Relaxed crystal structures

Nd2ReO5 (I4/m), relaxed in r2SCAN:
{"group": "I4/m", "cell": {"a": 8.826, "c": 5.912}, "sites": [["Nd", "8h", 0.1047, 0.3194, 0], ["Re", "4e", 0, 0, 0.3112], ["O", "4d", 0, 0.5, 0.25], ["O", "16i", 0.0959, 0.8104, 0.2421]]}

NdAsO4 (I41/amd), relaxed in r2SCAN:
{"group": "I4_1/amd", "origin": 2, "cell": {"a": 7.293, "c": 6.458}, "sites": [["Nd", "4a", 0, 0.75, 0.125], ["As", "4b", 0, 0.25, 0.375], ["O", "16h", 0, 0.4281, 0.2074]]}

Nd2Si2O7 (C2/m), relaxed in r2SCAN:
{"group": "C2/m", "cell": {"a": 7.133, "b": 9.313, "c": 4.773, "beta": 100.93}, "sites": [["Nd", "4g", 0, 0.3036, 0], ["Si", "4i", 0.2145, 0, 0.4178], ["O", "2c", 0, 0, 0.5], ["O", "4i", 0.3701, 0, 0.7129], ["O", "8j", 0.2361, 0.1439, 0.2312]]}

Nd2Ge2O7 (C2/m), relaxed in r2SCAN:
{"group": "C2/m", "cell": {"a": 7.292, "b": 9.445, "c": 4.993, "beta": 101.47}, "sites": [["Nd", "4g", 0, 0.3025, 0], ["Ge", "4i", 0.2247, 0, 0.4151], ["O", "2c", 0, 0, 0.5], ["O", "4i", 0.3884, 0, 0.7221], ["O", "8j", 0.2411, 0.153, 0.2215]]}
